Relaxed surfaces of V2NbO9TiF (P4/n)

Miller indices refer to the conventional cell with roughly a = 6.5 Å, c = 8.0 Å. A slab's termination, or an adsorbate's site, needn't be the most stable one. Unless it was free, the lattice is the bulk crystal's, which may come from another functional.

A (001) slab (2 F, 2 Nb, 18 O, 2 Ti and 4 V atoms), relaxed in r2SCAN:
28
Lattice="6.6214 0 0 0 6.6214 0 0 0 24.7214" pbc="T T F"
F 4.966 4.966 7.32
Ti 4.966 4.966 9.065
O 5.128 0.279 9.248
O 4.804 3.032 9.248
O 0.279 4.804 9.248
O 3.032 5.128 9.248
V 4.966 1.655 10.205
V 1.655 4.966 10.205
O 3.548 1.484 11.181
O 6.384 1.827 11.181
O 1.827 3.548 11.181
O 1.484 6.384 11.181
O 4.966 4.966 11.26
Nb 1.655 1.655 11.706
Nb 4.966 4.966 13.015
O 5.137 0.238 13.541
O 1.655 1.655 13.462
O 4.795 3.073 13.541
O 0.238 4.795 13.541
O 3.073 5.137 13.541
V 4.966 1.655 14.517
V 1.655 4.966 14.517
O 3.59 1.493 15.473
O 6.342 1.818 15.473
O 1.818 3.59 15.473
O 1.493 6.342 15.473
Ti 1.655 1.655 15.657
F 1.655 1.655 17.401

A (001) slab with H added as an adsorbate (2 F, 1 H, 2 Nb, 18 O, 2 Ti and 4 V atoms, net moment 1 μB), relaxed in r2SCAN with the first 20 atoms held:
29
Lattice="6.6214 0 0 0 6.6214 0 0 0 24.7214" pbc="T T F"
F 4.966 4.966 6.07
Ti 4.966 4.966 7.815
O 5.128 0.279 7.998
O 4.804 3.032 7.998
O 0.279 4.804 7.998
O 3.032 5.128 7.998
V 4.966 1.655 8.955
V 1.655 4.966 8.955
O 3.548 1.484 9.931
O 6.384 1.827 9.931
O 1.827 3.548 9.931
O 1.484 6.384 9.931
O 4.966 4.966 10.01
Nb 1.655 1.655 10.456
Nb 4.966 4.966 11.765
O 1.655 1.655 12.212
O 5.137 0.238 12.291
O 4.795 3.073 12.291
O 0.238 4.795 12.291
O 3.073 5.137 12.291
V 1.654 4.96 13.23
V 4.972 1.656 13.261
O 3.588 1.458 14.226
O 6.351 1.846 14.205
O 1.879 3.603 14.298
Ti 1.696 1.805 14.401
O 1.424 6.328 14.439
H 1.258 6.075 15.356
F 1.619 1.616 16.168

A (001) slab with H added as an adsorbate (2 F, 1 H, 2 Nb, 18 O, 2 Ti and 4 V atoms, net moment 0.9 μB), relaxed in r2SCAN with the first 20 atoms held:
29
Lattice="6.6214 0 0 0 6.6214 0 0 0 24.7214" pbc="T T F"
F 4.966 4.966 6.07
Ti 4.966 4.966 7.815
O 5.128 0.279 7.998
O 4.804 3.032 7.998
O 0.279 4.804 7.998
O 3.032 5.128 7.998
V 4.966 1.655 8.955
V 1.655 4.966 8.955
O 3.548 1.484 9.931
O 6.384 1.827 9.931
O 1.827 3.548 9.931
O 1.484 6.384 9.931
O 4.966 4.966 10.01
Nb 1.655 1.655 10.456
Nb 4.966 4.966 11.765
O 1.655 1.655 12.212
O 5.137 0.238 12.291
O 4.795 3.073 12.291
O 0.238 4.795 12.291
O 3.073 5.137 12.291
H 2.649 5.628 11.549
V 4.957 1.652 13.289
V 1.544 4.946 13.438
O 3.585 1.483 14.231
O 6.326 1.794 14.262
O 1.503 6.336 14.345
O 1.822 3.536 14.35
Ti 1.632 1.677 14.516
F 1.666 1.624 16.261

A (001) slab (2 F, 2 Nb, 18 O, 2 Ti and 4 V atoms), relaxed in HSE06+D4 with the first 20 atoms held:
28
Lattice="6.6214 0 0 0 6.6214 0 0 0 24.7214" pbc="T T F"
F 4.966 4.966 6.07
Ti 4.966 4.966 7.815
O 5.128 0.279 7.998
O 4.804 3.032 7.998
O 0.279 4.804 7.998
O 3.032 5.128 7.998
V 4.966 1.655 8.955
V 1.655 4.966 8.955
O 3.548 1.484 9.931
O 6.384 1.827 9.931
O 1.827 3.548 9.931
O 1.484 6.384 9.931
O 4.966 4.966 10.01
Nb 1.655 1.655 10.456
Nb 4.966 4.966 11.765
O 1.655 1.655 12.212
O 5.137 0.238 12.291
O 4.795 3.073 12.291
O 0.238 4.795 12.291
O 3.073 5.137 12.291
V 4.966 1.655 13.249
V 1.655 4.966 13.249
O 3.591 1.504 14.185
O 6.341 1.806 14.185
O 1.806 3.591 14.185
O 1.504 6.341 14.185
Ti 1.655 1.655 14.364
F 1.655 1.655 16.098

A (001) slab with H added as an adsorbate (2 F, 1 H, 2 Nb, 18 O, 2 Ti and 4 V atoms, net moment 1 μB), relaxed in HSE06+D4 with the first 20 atoms held:
29
Lattice="6.6214 0 0 0 6.6214 0 0 0 24.7214" pbc="T T F"
F 4.966 4.966 6.07
Ti 4.966 4.966 7.815
O 5.128 0.279 7.998
O 4.804 3.032 7.998
O 0.279 4.804 7.998
O 3.032 5.128 7.998
V 4.966 1.655 8.955
V 1.655 4.966 8.955
O 3.548 1.484 9.931
O 6.384 1.827 9.931
O 1.827 3.548 9.931
O 1.484 6.384 9.931
O 4.966 4.966 10.01
Nb 1.655 1.655 10.456
Nb 4.966 4.966 11.765
O 1.655 1.655 12.212
O 5.137 0.238 12.291
O 4.795 3.073 12.291
O 0.238 4.795 12.291
O 3.073 5.137 12.291
V 1.653 4.972 13.207
V 4.965 1.656 13.254
O 3.596 1.495 14.191
O 6.334 1.813 14.19
O 1.818 3.585 14.314
Ti 1.67 1.832 14.403
O 1.478 6.332 14.435
H 1.484 6.066 15.36
F 1.651 1.614 16.156
